Relaxed surfaces of Bi2Pt3Mg3Sb (P3m1)

Miller indices refer to the conventional cell with roughly a = 4.5 Å, c = 11.1 Å. A slab's termination, or an adsorbate's site, needn't be the most stable one. Unless it was free, the lattice is the bulk crystal's, which may come from another functional.

A (0001) slab (2 Bi, 3 Mg, 3 Pt and 1 Sb atoms), relaxed in RPBE with the first 3 atoms held:
9
Lattice="4.6108 0 0 -2.3054 3.993 0 0 0 23.8422" pbc="T T F"
Mg 0 0 10.893
Pt 0 2.662 11.767
Bi 2.305 1.331 12.805
Mg 2.305 1.331 7.561
Pt 0 0 8.223
Sb 0 2.662 8.977
Mg 0 2.662 14.716
Pt 2.305 1.331 15.617
Bi 0 0 16.593

A (0001) slab with H added as an adsorbate (6 Bi, 1 H, 9 Mg, 9 Pt and 3 Sb atoms), relaxed in RPBE with the first 18 atoms held:
28
Lattice="0 7.9861 0 -6.9161 3.993 0 0 0 23.8422" pbc="T T F"
Bi 0 0 6
Bi -2.305 3.993 6
Bi -4.611 7.986 6
Pt -2.305 1.331 6.976
Pt -4.611 5.324 6.976
Pt 0 5.324 6.976
Mg -4.611 2.662 7.876
Mg 0 2.662 7.876
Mg -2.305 6.655 7.876
Bi -2.305 1.331 9.787
Bi -4.611 5.324 9.787
Bi 0 5.324 9.787
Pt -4.611 2.662 10.826
Pt 0 2.662 10.826
Pt -2.305 6.655 10.826
Mg 0 0 11.699
Mg -2.305 3.993 11.699
Mg -4.611 7.986 11.699
Sb -0.017 2.655 13.569
Sb -2.26 6.683 13.578
Sb -4.627 10.638 13.569
Pt -2.324 4.002 14.346
Pt -4.614 7.968 14.346
Pt -0.061 7.953 14.623
Mg -2.323 1.348 15.083
Mg -4.637 5.31 15.066
Mg -6.912 9.295 15.083
H -6.26 4.371 16.086

A (0001) slab with H added as an adsorbate (6 Bi, 1 H, 9 Mg, 9 Pt and 3 Sb atoms), relaxed in RPBE with the first 18 atoms held:
28
Lattice="0 7.9861 0 -6.9161 3.993 0 0 0 23.8422" pbc="T T F"
Mg -2.305 1.331 6.311
Mg -4.611 5.324 6.311
Mg 0 5.324 6.311
Pt 0 0 6.973
Pt -2.305 3.993 6.973
Pt -4.611 7.986 6.973
Sb -4.611 2.662 7.727
Sb 0 2.662 7.727
Sb -2.305 6.655 7.727
Mg 0 0 9.643
Mg -2.305 3.993 9.643
Mg -4.611 7.986 9.643
Pt -4.611 2.662 10.517
Pt 0 2.662 10.517
Pt -2.305 6.655 10.517
Bi -2.305 1.331 11.555
Bi -4.611 5.324 11.555
Bi 0 5.324 11.555
Mg -4.579 2.644 13.465
Mg -0.032 2.643 13.465
Mg -2.305 6.692 13.465
Pt -4.611 5.324 14.347
Pt 0 5.324 14.347
Pt -2.305 1.331 14.429
Bi -6.83 3.943 15.373
Bi -2.305 4.092 15.373
Bi -4.697 7.936 15.373
H -2.305 1.331 16.029

A (0001) slab with CH3 added as an adsorbate (6 Bi, 1 C, 3 H, 9 Mg, 9 Pt and 3 Sb atoms), relaxed in RPBE with the first 18 atoms held:
31
Lattice="0 7.9861 0 -6.9161 3.993 0 0 0 23.8422" pbc="T T F"
Bi 0 0 6
Bi -2.305 3.993 6
Bi -4.611 7.986 6
Pt -2.305 1.331 6.976
Pt -4.611 5.324 6.976
Pt 0 5.324 6.976
Mg -4.611 2.662 7.876
Mg 0 2.662 7.876
Mg -2.305 6.655 7.876
Bi -2.305 1.331 9.787
Bi -4.611 5.324 9.787
Bi 0 5.324 9.787
Pt -4.611 2.662 10.826
Pt 0 2.662 10.826
Pt -2.305 6.655 10.826
Mg 0 0 11.699
Mg -2.305 3.993 11.699
Mg -4.611 7.986 11.699
Sb -4.612 2.729 13.623
Sb -6.859 6.622 13.622
Sb -2.364 6.622 13.623
Pt -2.27 3.973 14.33
Pt -4.612 8.03 14.329
Pt -0.038 7.965 14.329
Mg -2.306 1.332 14.999
Mg -0.001 5.324 14.999
Mg -4.613 5.325 15.554
C -4.634 5.337 17.7
H -4.638 4.312 18.104
H -5.528 5.854 18.084
H -3.748 5.854 18.104

A (0001) slab with CH3 added as an adsorbate (6 Bi, 1 C, 3 H, 9 Mg, 9 Pt and 3 Sb atoms), relaxed in RPBE with the first 18 atoms held:
31
Lattice="0 7.9861 0 -6.9161 3.993 0 0 0 23.8422" pbc="T T F"
Bi 0 0 6
Bi -2.305 3.993 6
Bi -4.611 7.986 6
Pt -2.305 1.331 6.976
Pt -4.611 5.324 6.976
Pt 0 5.324 6.976
Mg -4.611 2.662 7.876
Mg 0 2.662 7.876
Mg -2.305 6.655 7.876
Bi -2.305 1.331 9.787
Bi -4.611 5.324 9.787
Bi 0 5.324 9.787
Pt -4.611 2.662 10.826
Pt 0 2.662 10.826
Pt -2.305 6.655 10.826
Mg 0 0 11.699
Mg -2.305 3.993 11.699
Mg -4.611 7.986 11.699
Sb -0.021 2.632 13.569
Sb -2.247 6.689 13.574
Sb -4.647 10.645 13.569
Pt -2.332 3.996 14.338
Pt -4.621 7.962 14.338
Pt -0.068 7.947 14.693
Mg -4.622 5.318 15.041
Mg -0.006 5.276 15.043
Mg -2.35 9.336 15.043
C -6.11 4.458 16.688
H -5.139 3.982 16.937
H -6.037 5.538 16.937
H -6.811 4.054 17.43

A (0001) slab with CH3 added as an adsorbate (6 Bi, 1 C, 3 H, 9 Mg, 9 Pt and 3 Sb atoms), relaxed in RPBE with the first 18 atoms held:
31
Lattice="0 7.9861 0 -6.9161 3.993 0 0 0 23.8422" pbc="T T F"
Mg -2.305 1.331 6.311
Mg -4.611 5.324 6.311
Mg 0 5.324 6.311
Pt 0 0 6.973
Pt -2.305 3.993 6.973
Pt -4.611 7.986 6.973
Sb -4.611 2.662 7.727
Sb 0 2.662 7.727
Sb -2.305 6.655 7.727
Mg 0 0 9.643
Mg -2.305 3.993 9.643
Mg -4.611 7.986 9.643
Pt -4.611 2.662 10.517
Pt 0 2.662 10.517
Pt -2.305 6.655 10.517
Bi -2.305 1.331 11.555
Bi -4.611 5.324 11.555
Bi 0 5.324 11.555
Mg -4.609 2.661 13.465
Mg 0 2.664 13.465
Mg -2.307 6.654 13.465
Pt -2.35 1.357 14.379
Pt -4.566 5.349 14.379
Pt 0 5.273 14.379
Bi 0 0 15.314
Bi -2.305 3.993 15.354
Bi -4.611 7.986 15.353
C 0 0 17.645
H -6.835 5.034 17.977
H -0.942 7.536 17.977
H -6.056 11.388 17.977

A (0001) slab (6 Bi, 9 Mg, 9 Pt and 3 Sb atoms), relaxed in RPBE with the first 18 atoms held:
27
Lattice="0 7.9861 0 -6.9161 3.993 0 0 0 23.8422" pbc="T T F"
Bi 0 0 6
Bi -2.305 3.993 6
Bi -4.611 7.986 6
Pt -2.305 1.331 6.976
Pt -4.611 5.324 6.976
Pt 0 5.324 6.976
Mg -4.611 2.662 7.876
Mg 0 2.662 7.876
Mg -2.305 6.655 7.876
Bi -2.305 1.331 9.787
Bi -4.611 5.324 9.787
Bi 0 5.324 9.787
Pt -4.611 2.662 10.826
Pt 0 2.662 10.826
Pt -2.305 6.655 10.826
Mg 0 0 11.699
Mg -2.305 3.993 11.699
Mg -4.611 7.986 11.699
Sb -4.611 2.663 13.608
Sb 0 2.662 13.608
Sb -2.306 6.655 13.608
Pt 0 0 14.372
Pt -2.306 3.993 14.372
Pt -4.611 7.986 14.372
Mg -2.306 1.331 15.032
Mg -4.611 5.324 15.039
Mg 0 5.324 15.032
